Relaxed point defects in KBiO3 (P-31c)

Each is one defect in a periodic cell, named by the atoms that it adds and removes. Nearby atoms may have rearranged, and its site needn't be the most stable one. Unless it was free, the lattice is the bulk crystal's, which may come from another functional.

One O vacancy (Bi12K12O35, charge +1, atomic moments summing to 0.8 μB), relaxed in r2SCAN:
59
Lattice="8.5349 4.9276 0 0 9.8552 0 0 0 12.2621" pbc="T T T"
K 5.78 6.553 0.438
K 8.447 11.567 0.382
K 2.781 11.455 0.463
O 6.778 4.446 1.781
O 1.204 4.779 1.771
O 1.192 8.464 1.8
O 6.822 8.626 1.779
O 0.476 1.747 1.944
O 3.941 3.501 1.918
O 3.588 6.564 1.908
O 3.953 9.543 1.886
O 6.339 11.452 1.957
Bi 0.046 3.523 2.897
Bi 0.016 9.72 2.99
Bi 2.914 4.941 3.085
Bi 2.867 8.169 3.083
Bi 5.644 9.83 3.116
Bi 5.672 13.091 3.122
O 1.663 3.566 4.229
O 4.559 4.585 4.346
O 2.199 6.538 4.274
O 4.568 8.459 4.319
O 1.751 9.486 4.303
O 7.355 9.281 4.372
O 5.161 11.457 4.39
O 7.307 13.542 4.39
K 8.447 11.492 5.642
K 5.77 6.55 5.685
K 2.873 11.481 5.673
K 2.837 8.173 6.64
K 5.657 3.298 6.692
K 0.07 3.368 6.712
O 1.169 5.326 7.939
O 6.841 5.29 7.943
O 4.021 6.226 7.942
O 0.566 8.227 7.945
O 6.278 8.212 7.942
O 3.97 10.194 7.945
O 6.847 11.16 7.926
O 1.144 1.325 7.954
O 3.375 3.29 7.952
Bi 0.002 0.009 9.185
Bi 2.844 1.647 9.191
Bi 2.853 4.945 9.196
Bi 5.702 6.585 9.186
Bi 5.688 9.862 9.164
Bi 8.533 11.523 9.172
O 2.293 3.288 10.43
O 4.559 5.289 10.429
O 1.687 6.251 10.423
O 7.407 6.263 10.415
O 5.136 8.22 10.409
O 1.713 10.183 10.422
O 7.395 10.21 10.394
O 4.547 11.17 10.411
O 7.915 13.149 10.393
K 0.005 3.343 11.668
K 5.627 3.279 11.762
K 2.887 8.179 11.759

One Bi vacancy (Bi11K12O36, charge -5), relaxed in r2SCAN:
59
Lattice="8.5349 4.9276 0 0 9.8552 0 0 0 12.2621" pbc="T T T"
K 2.82 1.748 0.589
K 5.779 6.532 0.592
K 8.476 11.433 0.597
O 0.562 1.386 1.611
O 1.39 4.722 1.609
O 6.584 8.677 1.608
O 4.045 3.648 1.785
O 6.839 4.529 1.776
O 6.216 11.52 1.787
O 3.567 6.624 1.921
O 1.108 8.397 1.91
O 3.862 9.643 1.923
Bi 5.7 13.137 3.032
Bi 0.001 0.086 3.058
Bi 2.784 4.888 3.068
Bi 2.84 8.217 3.102
Bi 5.757 9.812 3.065
O 4.676 4.706 4.213
O 4.995 11.545 4.227
O 7.436 13.325 4.217
O 2.323 6.598 4.346
O 1.698 9.476 4.345
O 4.488 8.588 4.356
O 1.941 3.75 4.512
O 7.951 6.307 4.499
O 7.159 9.618 4.514
K 2.778 1.613 5.536
K 0.056 6.487 5.525
K 5.708 6.68 5.537
K 0.013 3.268 6.159
K 5.7 3.299 6.435
K 2.827 8.212 6.531
O 1.126 1.362 7.969
O 3.507 3.273 7.994
O 1.103 5.215 7.967
O 6.782 5.203 7.991
O 3.977 6.276 7.969
O 0.602 8.206 7.97
O 6.332 8.203 7.979
O 3.958 10.154 7.973
O 6.797 11.238 7.991
Bi 0 0.008 9.199
Bi 2.843 1.646 9.195
Bi 2.839 4.922 9.191
Bi 0 6.568 9.193
Bi 5.693 6.575 9.196
Bi 5.696 9.849 9.196
O 2.205 3.274 10.41
O 4.576 5.23 10.416
O 1.738 6.313 10.396
O 7.41 6.295 10.424
O 5.028 8.202 10.393
O 1.754 10.13 10.403
O 7.431 10.144 10.42
O 4.56 11.201 10.422
O 7.926 13.13 10.42
K 5.697 13.138 11.861
K 2.847 8.218 11.961
K 8.526 8.218 12.233

One Bi vacancy (Bi11K12O36, charge -3, atomic moments summing to 1.6 μB), loosely relaxed in r2SCAN:
59
Lattice="8.5349 4.9276 0 0 9.8552 0 0 0 12.2621" pbc="T T T"
K 2.787 1.742 0.604
K 5.79 6.555 0.601
K 8.492 11.408 0.607
O 0.496 1.47 1.678
O 1.35 4.624 1.668
O 6.691 8.693 1.673
O 4.041 3.631 1.819
O 6.826 4.537 1.809
O 1.122 8.458 1.848
O 6.233 11.526 1.826
O 3.507 6.6 1.862
O 3.915 9.599 1.866
Bi 0.003 0.051 3.052
Bi 2.814 4.907 3.067
Bi 2.837 8.215 3.062
Bi 5.725 9.834 3.071
Bi 5.698 13.139 3.068
O 4.631 4.672 4.266
O 2.303 6.604 4.307
O 4.485 8.573 4.32
O 1.709 9.483 4.308
O 5.05 11.528 4.283
O 7.426 13.39 4.269
O 8.018 6.389 4.444
O 1.846 3.765 4.456
O 7.189 9.515 4.456
K 2.761 1.633 5.526
K 0.034 6.461 5.509
K 5.735 6.684 5.531
K 0.015 3.277 6.272
K 5.694 3.3 6.495
K 2.826 8.209 6.529
O 1.124 1.35 7.971
O 3.473 3.278 7.986
O 1.11 5.224 7.973
O 6.801 5.222 7.985
O 3.978 6.27 7.973
O 0.6 8.207 7.976
O 6.318 8.208 7.979
O 3.961 10.159 7.974
O 6.807 11.22 7.988
Bi 0.001 0.003 9.198
Bi 2.842 1.645 9.193
Bi 2.842 4.924 9.193
Bi 0.001 6.57 9.195
Bi 5.696 6.575 9.196
Bi 5.694 9.852 9.194
O 2.221 3.278 10.41
O 4.574 5.234 10.414
O 1.729 6.29 10.403
O 7.414 6.282 10.419
O 5.065 8.206 10.403
O 1.739 10.145 10.405
O 7.424 10.153 10.417
O 4.559 11.196 10.416
O 7.932 13.133 10.416
K 2.852 8.217 11.898
K 5.695 13.132 11.862
K 8.53 8.215 12.122

One Bi vacancy (Bi11K12O36, charge -1, atomic moments summing to 3.3 μB), loosely relaxed in r2SCAN:
59
Lattice="8.5349 4.9276 0 0 9.8552 0 0 0 12.2621" pbc="T T T"
K 5.785 6.54 0.543
K 8.485 11.492 0.529
K 2.71 1.66 0.599
O 6.771 8.7 1.662
O 6.807 4.527 1.832
O 1.223 4.654 1.767
O 3.45 6.57 1.81
O 1.154 8.54 1.808
O 3.993 9.532 1.81
O 6.238 11.521 1.839
O 0.407 1.649 1.87
O 3.967 3.573 1.872
Bi 2.856 8.209 3.036
Bi 0.002 0.021 3.062
Bi 2.831 4.936 3.062
Bi 5.71 9.861 3.067
Bi 5.68 13.132 3.091
O 4.55 4.605 4.317
O 2.304 6.598 4.288
O 8.11 6.565 4.265
O 4.568 8.505 4.259
O 1.732 9.464 4.293
O 5.092 11.495 4.32
O 7.388 13.461 4.314
O 7.318 9.573 4.361
O 1.762 3.781 4.463
K 5.813 6.591 5.539
K 2.756 1.62 5.581
K 0.054 6.558 5.598
K 8.521 8.218 6.429
K 2.88 8.194 6.57
K 5.676 13.13 6.589
O 1.129 1.337 7.973
O 3.435 3.269 7.98
O 1.121 5.228 7.971
O 6.819 5.234 7.964
O 3.988 6.237 7.965
O 0.613 8.2 7.981
O 6.281 8.2 7.955
O 3.966 10.172 7.969
O 6.828 11.182 7.967
Bi 2.843 4.916 9.2
Bi 0.002 6.562 9.195
Bi 5.698 6.565 9.186
Bi 5.693 9.844 9.188
Bi 0.001 9.85 9.196
Bi 2.838 11.492 9.204
O 2.256 3.271 10.435
O 4.569 5.244 10.42
O 1.71 6.255 10.423
O 7.41 6.268 10.417
O 5.102 8.196 10.41
O 1.716 10.163 10.429
O 7.413 10.158 10.419
O 4.549 11.165 10.424
O 7.922 13.126 10.41
K 5.651 3.262 11.821
K 2.865 8.202 11.8
K 0.017 3.298 11.96

One Bi vacancy (Bi11K12O36, charge -2, atomic moments summing to 0.8 μB), loosely relaxed in r2SCAN:
59
Lattice="8.5349 4.9276 0 0 9.8552 0 0 0 12.2621" pbc="T T T"
K 2.782 1.744 0.603
K 5.787 6.56 0.6
K 8.494 11.405 0.604
O 0.503 1.52 1.785
O 4.045 3.651 1.813
O 6.839 4.525 1.804
O 1.301 4.603 1.776
O 3.488 6.605 1.844
O 1.13 8.467 1.837
O 6.728 8.66 1.777
O 3.909 9.585 1.848
O 6.214 11.524 1.815
Bi 2.861 4.933 3.07
Bi 2.839 8.215 3.065
Bi 0.001 9.852 3.06
Bi 5.677 9.86 3.062
Bi 5.698 13.139 3.064
O 4.633 4.659 4.281
O 8.021 6.446 4.334
O 2.322 6.6 4.314
O 4.485 8.587 4.322
O 1.698 9.464 4.318
O 5.06 11.532 4.292
O 7.412 13.392 4.285
O 1.814 3.733 4.357
O 7.236 9.51 4.352
K 2.76 1.632 5.531
K 0.036 6.464 5.518
K 5.751 6.681 5.526
K 0.015 3.276 6.29
K 5.692 3.297 6.53
K 2.833 8.205 6.556
O 1.126 1.347 7.969
O 3.457 3.279 7.982
O 1.114 5.227 7.968
O 6.809 5.234 7.978
O 3.983 6.263 7.972
O 0.596 8.206 7.976
O 6.311 8.208 7.972
O 3.962 10.166 7.975
O 6.815 11.205 7.979
Bi 0 0.003 9.198
Bi 2.84 1.647 9.196
Bi 2.842 4.924 9.194
Bi 0.001 6.567 9.194
Bi 5.698 6.575 9.195
Bi 5.694 9.852 9.193
O 2.226 3.28 10.417
O 4.571 5.24 10.415
O 1.722 6.277 10.41
O 7.411 6.277 10.424
O 5.081 8.206 10.408
O 1.728 10.161 10.415
O 7.42 10.156 10.42
O 4.555 11.19 10.416
O 7.938 13.131 10.416
K 5.694 13.133 11.834
K 2.85 8.219 11.86
K 8.525 8.215 12.101

One interstitial O atom (Bi12K12O37, charge -2), loosely relaxed in r2SCAN:
61
Lattice="8.5349 4.9276 0 0 9.8552 0 0 0 12.2621" pbc="T T T"
K 8.441 11.407 0.492
K 5.766 6.682 0.631
K 2.822 11.45 0.652
O 0.198 1.715 1.635
O 6.931 8.751 1.735
O 4.194 9.25 1.663
O 4.018 3.695 1.804
O 1.2 4.603 1.773
O 6.884 4.622 1.849
O 6.187 11.57 1.781
O 3.442 6.664 1.889
O 1.012 8.303 1.921
Bi 0.024 3.307 2.989
Bi 5.675 9.896 3.008
O 2.23 10.49 2.961
Bi 5.713 3.353 3.054
Bi 2.87 5.003 3.053
Bi 2.776 8.364 3.127
Bi 0.142 9.881 3.103
O 7.399 9.534 4.248
O 1.694 3.662 4.26
O 4.548 4.61 4.304
O 2.385 6.566 4.34
O 8.064 6.631 4.307
O 4.521 8.665 4.337
O 5.139 11.538 4.269
O 7.295 13.595 4.341
O 1.35 8.946 4.7
K 2.715 11.295 5.411
K 5.73 6.593 5.529
K 0.033 6.69 5.496
K 0.035 3.335 6.521
K 5.633 3.263 6.533
K 2.898 8.121 6.62
O 6.295 8.184 7.949
O 6.833 11.174 7.936
O 1.115 1.358 7.994
O 3.431 3.264 7.972
O 1.146 5.244 7.958
O 6.812 5.206 7.978
O 4.018 6.195 7.957
O 0.624 8.199 7.982
O 3.962 10.162 7.951
Bi 2.853 4.907 9.201
Bi 0.002 6.56 9.17
Bi 5.703 6.555 9.191
Bi 0.007 9.839 9.196
Bi 5.69 9.842 9.163
Bi 2.85 11.485 9.192
O 2.287 3.259 10.434
O 4.557 5.269 10.439
O 1.698 6.234 10.416
O 7.407 6.25 10.419
O 5.08 8.199 10.383
O 1.741 10.138 10.416
O 7.415 10.146 10.378
O 4.58 11.192 10.391
O 7.924 13.112 10.404
K 0.03 3.294 11.762
K 5.672 3.331 11.835
K 2.84 8.139 11.867

One interstitial Bi atom (Bi13K12O36, charge +5), loosely relaxed in r2SCAN:
61
Lattice="8.5349 4.9276 0 0 9.8552 0 0 0 12.2621" pbc="T T T"
Bi 0.001 0.001 0.034
K 2.967 1.792 0.618
K 0.064 6.389 0.622
K 5.502 6.609 0.62
O 0.422 1.514 1.542
O 7.015 4.539 1.541
O 1.097 8.735 1.548
O 4.108 3.816 1.704
O 1.252 4.387 1.702
O 3.185 6.58 1.703
O 6.851 8.571 1.792
O 3.99 9.498 1.794
O 6.235 11.507 1.798
Bi 2.844 4.933 3.029
Bi 2.921 8.177 3.008
Bi 8.525 8.303 3.01
Bi 5.615 13.089 3.012
Bi 8.532 4.93 3.12
Bi 5.687 9.856 3.066
O 1.722 3.549 4.215
O 4.602 4.653 4.213
O 2.189 6.593 4.204
O 7.964 6.618 4.156
O 1.74 9.502 4.16
O 7.351 13.455 4.161
O 4.572 8.485 4.254
O 7.428 9.574 4.257
O 5.053 11.504 4.253
K 5.702 6.6 5.696
K 2.864 11.48 5.694
K 8.507 11.491 5.696
K 0.028 3.273 6.614
K 5.689 3.312 6.615
K 2.819 8.195 6.614
O 3.485 3.277 8.046
O 1.105 5.208 8.04
O 3.962 6.301 8.044
O 6.351 8.19 8.108
O 3.934 10.129 8.098
O 6.812 11.235 8.098
O 1.182 1.32 8.156
O 6.803 5.282 8.163
O 0.568 8.171 8.165
Bi 2.848 4.928 9.23
Bi 0.007 9.853 9.216
Bi 2.92 1.696 9.292
Bi 0.015 6.477 9.294
Bi 5.608 6.606 9.296
Bi 5.692 9.85 9.281
O 2.302 3.28 10.5
O 4.542 5.282 10.506
O 1.687 6.208 10.51
O 5.343 8.201 10.602
O 7.288 10.392 10.604
O 4.428 10.972 10.6
O 7.434 6.045 10.784
O 1.518 10.254 10.79
O 8.121 13.27 10.792
K 3.024 8.174 11.684
K 8.478 8.392 11.682
K 5.57 12.995 11.687

One interstitial Bi atom (Bi13K12O36, charge +4, atomic moments summing to 0.9 μB), loosely relaxed in r2SCAN:
61
Lattice="8.5349 4.9276 0 0 9.8552 0 0 0 12.2621" pbc="T T T"
Bi 0.001 0 0.029
K 2.956 1.798 0.618
K 0.073 6.396 0.618
K 5.502 6.592 0.617
O 0.455 1.535 1.666
O 4.101 3.798 1.715
O 1.237 4.406 1.719
O 6.98 4.553 1.666
O 3.206 6.583 1.721
O 1.102 8.698 1.67
O 6.845 8.55 1.793
O 3.979 9.508 1.791
O 6.247 11.512 1.795
Bi 2.847 4.929 3.033
Bi 2.895 8.192 3.011
Bi 8.528 8.264 3.011
Bi 5.686 9.855 3.048
Bi 5.641 13.111 3.011
Bi 8.533 4.931 3.19
O 1.722 3.55 4.219
O 4.599 4.649 4.222
O 2.2 6.589 4.214
O 7.963 6.622 4.235
O 4.572 8.486 4.242
O 1.746 9.498 4.237
O 7.431 9.573 4.239
O 5.056 11.507 4.236
O 7.347 13.449 4.236
K 5.686 6.595 5.703
K 2.87 11.493 5.702
K 8.519 11.481 5.703
K 0.018 3.297 6.611
K 5.67 3.293 6.613
K 2.845 8.19 6.612
O 1.186 1.331 8.08
O 3.478 3.274 8.069
O 1.104 5.214 8.066
O 6.792 5.286 8.078
O 3.967 6.296 8.064
O 0.571 8.164 8.08
O 6.339 8.196 8.097
O 3.935 10.131 8.09
O 6.811 11.235 8.093
Bi 0.002 9.852 9.13
Bi 2.893 1.672 9.298
Bi 2.849 4.928 9.255
Bi 0.008 6.519 9.298
Bi 5.643 6.593 9.298
Bi 5.688 9.853 9.278
O 2.289 3.274 10.51
O 4.555 5.275 10.513
O 1.692 6.231 10.513
O 7.428 6.081 10.647
O 5.325 8.201 10.588
O 7.3 10.372 10.589
O 4.438 10.99 10.593
O 1.554 10.237 10.651
O 8.087 13.246 10.651
K 3.029 8.191 11.69
K 8.465 8.383 11.688
K 5.582 12.989 11.688

O in place of one K atom (Bi12K11O37, charge +1), loosely relaxed in r2SCAN:
60
Lattice="8.5349 4.9276 0 0 9.8552 0 0 0 12.2621" pbc="T T T"
K 8.307 11.128 0.331
K 2.719 1.762 0.447
K 5.727 6.741 0.535
O 0.004 1.645 1.254
O 1.066 8.392 1.73
O 1.169 4.612 1.769
O 6.647 4.554 1.799
O 6.729 8.77 1.755
O 3.879 3.57 1.948
O 3.477 6.564 1.922
O 3.867 9.585 1.867
O 6.194 11.551 1.937
Bi 8.424 8.349 2.887
Bi 8.424 14.637 2.867
Bi 2.777 8.205 3.044
Bi 2.788 4.944 3.128
Bi 5.571 9.912 3.126
Bi 5.579 3.297 3.152
O 7.926 6.57 3.849
O 1.607 9.608 4.121
O 1.57 3.557 4.212
O 2.116 6.604 4.283
O 4.423 8.575 4.333
O 7.298 9.426 4.311
O 7.332 13.539 4.292
O 4.487 4.645 4.386
O 5.091 11.53 4.424
K 5.798 6.695 5.505
K 8.376 11.481 5.605
K 2.798 1.616 5.651
K 0.094 3.288 6.645
K 2.797 8.153 6.62
K 5.775 3.527 6.749
O 3.424 3.285 7.897
O 1.196 5.328 7.861
O 4.066 6.179 7.878
O 6.283 8.203 7.92
O 6.874 11.252 7.895
O 0.59 8.305 8.047
O 4.002 10.167 7.951
O 1.143 1.352 8.169
O 6.944 5.326 8.499
Bi 2.85 4.913 9.148
Bi 0.053 6.578 9.144
Bi 5.764 9.918 9.121
Bi 5.572 6.693 9.197
Bi 2.962 11.532 9.21
Bi 0.224 9.812 9.494
O 1.785 6.295 10.321
O 7.519 10.072 10.26
O 4.732 11.303 10.339
O 2.387 3.301 10.427
O 5.126 8.304 10.417
O 4.556 5.372 10.45
O 2.045 10.086 10.491
O 8.056 13.051 10.551
O 7.787 6.177 11.177
K 5.675 3.385 11.821
K 2.876 8.05 11.868
O 0.127 1.983 12.037

O in place of one K atom (Bi12K11O37, charge +3), loosely relaxed in r2SCAN:
60
Lattice="8.5349 4.9276 0 0 9.8552 0 0 0 12.2621" pbc="T T T"
K 8.503 11.296 0.402
K 2.8 1.787 0.492
K 5.671 6.62 0.557
O 0.058 1.926 0.844
O 1.235 4.556 1.745
O 3.425 6.597 1.823
O 1.128 8.578 1.765
O 6.788 8.675 1.817
O 3.986 3.631 1.88
O 6.795 4.574 1.916
O 3.909 9.624 1.867
O 6.323 11.544 1.972
Bi 2.845 8.217 3.03
Bi 8.485 8.478 3.009
Bi 2.863 4.972 3.081
Bi 5.607 9.909 3.12
Bi 8.481 14.535 3.135
Bi 5.607 3.276 3.161
O 8.098 6.6 3.81
O 2.152 6.611 4.22
O 1.625 3.68 4.277
O 4.52 8.505 4.281
O 1.681 9.504 4.293
O 4.526 4.644 4.362
O 7.304 9.49 4.373
O 5.024 11.511 4.375
O 7.301 13.474 4.451
K 5.861 6.622 5.492
K 2.782 1.685 5.663
K 8.507 11.417 5.693
K 2.899 8.189 6.535
K 5.715 3.388 6.743
K 8.517 8.151 6.651
O 1.215 1.236 7.947
O 3.93 6.141 7.87
O 0.599 8.06 7.863
O 3.432 3.24 8.002
O 1.09 5.13 7.984
O 6.19 8.21 7.956
O 6.793 11.158 7.99
O 3.929 10.08 8.1
O 6.923 5.391 8.308
Bi 5.472 6.648 9.123
Bi 0.202 9.666 9.078
Bi 2.798 4.87 9.206
Bi 8.524 11.389 9.184
Bi 5.692 9.866 9.269
Bi 2.884 11.5 9.254
O 1.762 6.326 10.337
O 4.595 5.255 10.404
O 7.989 13.13 10.362
O 2.234 3.252 10.458
O 5.156 8.173 10.498
O 7.416 10.13 10.453
O 1.65 10.228 10.495
O 4.546 11.163 10.515
O 7.97 6.623 11.021
K 2.835 8.233 11.818
K 5.75 13.125 11.838
O 8.462 7.401 11.908

O in place of one K atom (Bi12K11O37, charge -1), loosely relaxed in r2SCAN:
60
Lattice="8.5349 4.9276 0 0 9.8552 0 0 0 12.2621" pbc="T T T"
K 8.474 11.014 0.328
K 6.024 6.727 0.391
K 2.674 1.66 0.487
O 0.543 1.619 1.889
O 3.951 3.54 1.919
O 6.782 4.628 1.882
O 3.537 6.551 1.91
O 1.103 8.451 1.863
O 6.855 8.603 1.889
O 3.961 9.56 1.869
O 6.308 11.503 1.889
O 1.161 4.626 1.97
Bi 0.01 3.271 3.103
Bi 2.867 4.919 3.145
Bi 2.846 8.195 3.063
Bi 5.689 9.86 3.115
Bi 5.689 13.129 3.09
Bi 8.527 14.762 3.091
O 2.285 6.585 4.341
O 7.962 6.557 4.338
O 4.521 8.553 4.327
O 1.719 9.514 4.297
O 5.12 11.506 4.343
O 7.386 13.455 4.327
O 1.704 3.591 4.374
O 4.581 4.585 4.357
O 7.382 9.475 4.369
K 5.69 6.609 5.642
K 8.509 11.479 5.626
K 2.833 11.471 5.66
K 5.632 3.316 6.628
K 2.775 8.231 6.601
K 8.508 8.206 6.626
O 1.092 1.305 7.942
O 1.07 5.307 7.891
O 6.777 5.29 7.916
O 3.981 6.301 7.903
O 0.483 8.223 7.91
O 6.233 8.23 7.932
O 6.754 11.179 7.897
O 3.363 3.295 8.016
O 3.921 10.184 7.953
Bi 2.809 5.047 9.117
Bi 8.445 11.515 9.141
Bi 8.471 4.928 9.175
Bi 5.681 6.605 9.173
Bi 5.647 9.861 9.17
Bi 2.792 11.453 9.198
O 1.66 6.394 10.317
O 7.356 10.167 10.349
O 4.536 5.292 10.383
O 7.376 6.273 10.381
O 5.007 8.222 10.365
O 1.676 10.077 10.387
O 4.524 11.194 10.422
O 7.812 13.135 10.353
O 2.341 3.384 10.645
O 1.141 3.449 11.34
K 5.634 3.324 11.836
K 2.823 8.159 11.845

O in place of one K atom (Bi12K11O37, charge -3), loosely relaxed in r2SCAN:
60
Lattice="8.5349 4.9276 0 0 9.8552 0 0 0 12.2621" pbc="T T T"
K 6.741 6.821 0.225
K 2.462 1.851 0.431
K 0.062 6.212 0.483
O 0.64 3.715 0.982
O 0.351 1.471 1.779
O 3.799 3.664 1.835
O 6.67 4.578 1.782
O 6.159 11.495 1.842
O 3.438 6.621 1.938
O 1.055 8.443 1.898
O 6.438 8.428 2.047
O 3.751 9.694 1.992
O 0.747 5.533 2.904
Bi 8.453 8.335 2.874
Bi 5.54 3.318 2.996
Bi 8.412 4.923 3.088
Bi 2.731 5.002 3.174
Bi 2.741 8.221 3.156
Bi 5.556 9.901 3.169
O 1.726 3.36 4.088
O 7.927 6.68 4.241
O 4.481 4.572 4.32
O 5.057 11.599 4.332
O 7.222 13.5 4.28
O 1.492 9.37 4.432
O 7.239 9.435 4.386
O 4.332 8.792 4.474
O 2.628 6.628 4.58
K 0.061 6.585 5.344
K 5.593 6.68 5.407
K 2.788 11.359 5.536
K 0.021 3.237 6.441
K 5.701 13.09 6.513
K 2.876 8.214 6.663
O 1.23 1.255 7.845
O 6.872 5.198 7.801
O 0.586 8.114 7.845
O 6.292 8.176 7.843
O 3.465 3.229 7.885
O 1.159 5.17 7.912
O 4.03 6.183 7.863
O 4.053 10.177 7.9
O 6.874 11.134 7.899
Bi 5.76 6.515 9.047
Bi 0.063 9.786 9.039
Bi 2.896 4.878 9.121
Bi 0.043 6.506 9.13
Bi 5.751 9.802 9.132
Bi 2.899 11.457 9.137
O 7.548 6.283 10.16
O 2.316 3.24 10.34
O 4.677 5.161 10.282
O 1.82 6.308 10.299
O 5.131 8.126 10.296
O 1.806 10.028 10.269
O 7.938 13.102 10.296
O 7.463 10.113 10.354
O 4.61 11.132 10.367
K 5.683 13.108 11.822
K 3.018 8.185 11.929

O in place of one K atom (Bi12K11O37, charge +2, atomic moments summing to 0.9 μB), loosely relaxed in r2SCAN:
60
Lattice="8.5349 4.9276 0 0 9.8552 0 0 0 12.2621" pbc="T T T"
K 8.488 11.22 0.393
K 2.665 1.83 0.452
K 5.653 6.666 0.526
O 8.398 6.732 0.491
O 1.23 4.488 1.76
O 3.412 6.583 1.846
O 1.111 8.551 1.776
O 3.955 3.599 1.915
O 6.761 4.581 1.94
O 6.78 8.674 1.872
O 3.879 9.625 1.891
O 6.322 11.54 2.008
Bi 2.83 8.208 3.049
Bi 2.848 4.961 3.103
Bi 8.466 8.495 3.068
Bi 5.576 9.913 3.147
Bi 8.462 14.518 3.133
Bi 5.59 3.273 3.18
O 8.095 6.593 3.79
O 2.127 6.602 4.228
O 1.612 3.694 4.325
O 4.51 8.487 4.299
O 1.654 9.487 4.304
O 4.525 4.663 4.364
O 7.292 9.532 4.412
O 4.977 11.517 4.385
O 7.288 13.462 4.456
K 5.885 6.613 5.608
K 2.745 1.655 5.717
K 8.517 11.479 5.74
K 2.905 8.177 6.633
K 0.05 3.316 6.726
K 5.709 3.371 6.767
O 4.043 6.189 7.928
O 1.182 1.309 8.024
O 3.415 3.277 7.956
O 1.188 5.266 7.955
O 0.62 8.169 7.957
O 6.28 8.213 7.992
O 4.005 10.179 8.014
O 6.874 11.182 7.967
O 6.916 5.316 8.252
Bi 2.871 4.915 9.204
Bi 0.042 6.521 9.204
Bi 5.618 6.647 9.208
Bi 0.182 9.766 9.23
Bi 5.737 9.903 9.228
Bi 2.919 11.526 9.237
O 2.32 3.298 10.442
O 4.626 5.288 10.447
O 1.785 6.297 10.387
O 7.468 10.123 10.411
O 5.121 8.244 10.455
O 1.821 10.169 10.469
O 4.625 11.236 10.455
O 8.041 13.118 10.451
O 7.528 6.214 10.736
O 8.361 7.12 11.503
K 2.851 8.204 11.814
K 5.768 13.169 11.841

O in place of one Bi atom (Bi11K12O37, charge +1, atomic moments summing to 1.7 μB), loosely relaxed in r2SCAN:
60
Lattice="8.5349 4.9276 0 0 9.8552 0 0 0 12.2621" pbc="T T T"
K 8.377 11.623 0.379
K 2.673 1.611 0.515
K 5.677 6.586 0.498
O 6.715 4.404 1.468
O 6.088 11.35 1.66
O 3.849 3.579 1.785
O 1.2 4.768 1.755
O 3.377 6.733 1.921
O 6.849 8.566 1.892
O 3.76 9.569 1.991
O 0.836 8.146 2.271
O 0.284 1.563 2.486
Bi 5.717 13.137 2.786
Bi 0.002 3.752 3.064
Bi 2.977 4.986 3.052
Bi 5.559 9.91 3.072
O 8.53 13.866 3.06
Bi 2.818 8.215 3.343
O 8.224 6.492 3.725
O 7.696 13.064 3.852
O 4.778 4.637 4.133
O 1.687 3.649 4.24
O 5.156 11.655 4.204
O 4.696 8.498 4.335
O 7.34 9.702 4.367
O 2.453 6.425 4.465
O 1.826 9.331 4.665
K 2.854 1.662 5.63
K 5.856 6.532 5.616
K 0.168 6.698 5.748
K 5.629 3.28 6.597
K 0.03 3.394 6.69
K 2.986 8.2 6.799
O 4.044 6.169 7.944
O 6.241 8.228 7.921
O 4.007 10.302 7.922
O 6.858 11.21 7.933
O 1.133 1.38 7.98
O 3.416 3.315 8.008
O 1.155 5.306 7.991
O 6.831 5.265 7.952
O 0.626 8.252 7.992
Bi 2.834 1.671 9.21
Bi 2.847 4.96 9.238
Bi 8.534 4.967 9.194
Bi -0.001 6.619 9.195
Bi 5.703 6.594 9.182
Bi 5.69 9.891 9.154
O 7.404 6.307 10.411
O 5.124 8.241 10.383
O 1.701 10.197 10.438
O 7.379 10.238 10.403
O 4.49 11.097 10.449
O 7.912 13.179 10.398
O 2.289 3.3 10.472
O 4.529 5.373 10.471
O 1.681 6.286 10.453
K 5.555 3.269 11.593
K 8.498 8.323 11.698
K 2.908 8.215 11.79

O in place of one Bi atom (Bi11K12O37, charge +3), loosely relaxed in r2SCAN:
60
Lattice="8.5349 4.9276 0 0 9.8552 0 0 0 12.2621" pbc="T T T"
K 5.748 6.298 0.282
K 2.681 1.668 0.44
K 0.18 6.531 0.418
O 4.144 3.567 1.647
O 1.294 4.393 1.746
O 3.595 6.67 1.689
O 1.294 8.636 1.67
O 6.916 4.356 1.752
O 4.046 9.63 1.848
O 6.553 11.365 1.992
O 6.713 8.029 2.135
Bi 2.921 4.988 2.734
Bi 2.951 8.231 2.973
Bi 0.004 9.532 3.024
Bi 5.647 13.035 3.04
Bi 5.724 9.81 3.104
O 8.307 6.762 3.197
O 6.924 7.09 3.153
O 0.176 4.069 3.902
O 2.239 6.583 4.043
O 4.35 4.45 4.193
O 1.711 9.511 4.234
O 4.615 8.491 4.302
O 5.105 11.436 4.304
O 7.258 13.545 4.379
O 7.581 9.504 4.524
O 1.236 4.252 4.661
K 2.778 1.813 5.622
K 5.642 6.369 5.629
K 0.183 6.709 5.771
K 2.966 8.296 6.691
K 5.692 13.017 6.736
K 8.479 8.205 6.919
O 1.219 1.23 7.888
O 3.392 3.273 7.949
O 6.879 5.26 7.878
O 4 6.199 7.928
O 6.118 8.195 7.861
O 4.072 10.306 7.902
O 1.177 5.258 7.983
O 0.643 8.178 7.968
O 6.93 11.087 7.95
Bi 5.716 6.533 9.126
Bi 0.038 9.834 9.146
Bi 2.875 4.91 9.203
Bi 0.054 6.558 9.218
Bi 5.715 9.839 9.184
Bi 2.858 11.483 9.182
O 7.454 6.274 10.325
O 2.266 3.258 10.416
O 4.643 5.169 10.356
O 1.762 6.234 10.445
O 5.241 8.157 10.408
O 1.701 10.207 10.414
O 8.011 13.139 10.411
O 7.399 10.224 10.455
O 4.497 11.044 10.459
K 2.974 8.275 11.635
K 5.747 12.96 11.643
K 8.489 8.249 11.765
